Relaxed structures: I41/amd WB(001) on I41/amd MoB(001)

1 cell of WB(001) on 1 of MoB(001), with [010] along [010]; the film is strained by −0.3% and −0.3% in the plane and +0.4% along its normal. The learned potential PET-MAD placed the film on the substrate, for up to three pairs of terminations. DFT then relaxed up to 6 Å on each side of the interface, with the rest of the substrate held and the rest of the film rigid, and the same atoms of each slab alone.

The slab of I41/amd MoB(001) alone (6 B and 6 Mo atoms), relaxed in r2SCAN+rVV10:
12
Lattice="3.115 0 0 0 3.115 0 0 0 25.6" pbc="T T F"
B 1.558 0.004 7.269
Mo 3.115 1.559 7.598
Mo 1.557 0 9.499
B 3.113 1.557 10.13
B 1.556 1.558 11.202
Mo 3.114 0.002 11.901
Mo 1.556 1.559 13.684
B 3.114 0.002 14.386
B 3.114 1.559 15.435
Mo 1.556 0.002 16.106
Mo 3.114 1.559 17.955
B 1.556 0.001 18.374
